Relaxed surfaces of Hf2Ta2Rh (I4/mmm)

Miller indices refer to the conventional cell with roughly a = 3.3 Å, c = 16.7 Å. A slab's termination, or an adsorbate's site, needn't be the most stable one. Unless it was free, the lattice is the bulk crystal's, which may come from another functional.

A (110) slab (8 Hf, 4 Rh and 8 Ta atoms), relaxed in RPBE:
20
Lattice="4.742 0 0 -2.371 8.4414 0 0 0 22.113" pbc="T T F"
Hf 2.371 1.617 7.541
Hf 0 6.825 7.541
Ta 0 3.519 7.587
Ta 2.371 4.922 7.587
Rh 0 0 7.699
Rh 2.371 0 9.819
Hf 0 1.633 9.862
Ta 2.371 3.45 9.867
Ta 0 4.991 9.867
Hf 2.371 6.808 9.862
Ta 0 3.45 12.246
Ta 2.371 4.991 12.246
Rh 0 0 12.294
Hf 2.371 1.633 12.251
Hf 0 6.808 12.251
Rh 2.371 0 14.414
Ta 2.371 3.519 14.526
Ta 0 4.922 14.526
Hf 0 1.617 14.572
Hf 2.371 6.825 14.572

A (110) slab with O added as an adsorbate (16 Hf, 1 O, 8 Rh and 16 Ta atoms), relaxed in RPBE with the first 20 atoms held:
41
Lattice="2.371 8.4414 0 -9.4841 0 0 0 0 22.113" pbc="T T F"
Hf -7.113 1.617 6.291
Hf -2.371 1.617 6.291
Ta -4.742 3.519 6.337
Ta 0 3.519 6.337
Ta -7.113 4.922 6.337
Ta -2.371 4.922 6.337
Hf -4.742 6.825 6.291
Hf 0 6.825 6.291
Rh -4.742 0 6.449
Rh 0 0 6.449
Rh -7.113 0 8.569
Rh -2.371 0 8.569
Hf -4.742 1.633 8.612
Hf 0 1.633 8.612
Ta -7.113 3.45 8.617
Ta -2.371 3.45 8.617
Ta -4.742 4.991 8.617
Ta 0 4.991 8.617
Hf -7.113 6.808 8.612
Hf -2.371 6.808 8.612
Hf -7.117 1.624 11.012
Hf -2.364 1.632 11.005
Ta -4.745 3.443 11.031
Ta -0.004 3.463 11.002
Ta -7.122 4.988 10.978
Ta -2.371 5.011 10.995
Hf -4.747 6.812 10.981
Hf -0.006 6.814 11.005
Rh -2.369 8.44 11.022
Rh 2.36 8.429 11.012
Rh -4.732 8.42 13.145
Ta -2.436 3.534 13.247
Rh -0.027 8.425 13.17
Hf -4.721 1.597 13.318
Ta -6.978 3.492 13.28
Ta -4.69 4.999 13.291
Hf -7.126 6.835 13.265
Hf -2.372 6.828 13.328
Hf 0.035 1.655 13.391
Ta 0.007 4.866 13.358
O 0.782 3.265 14.455
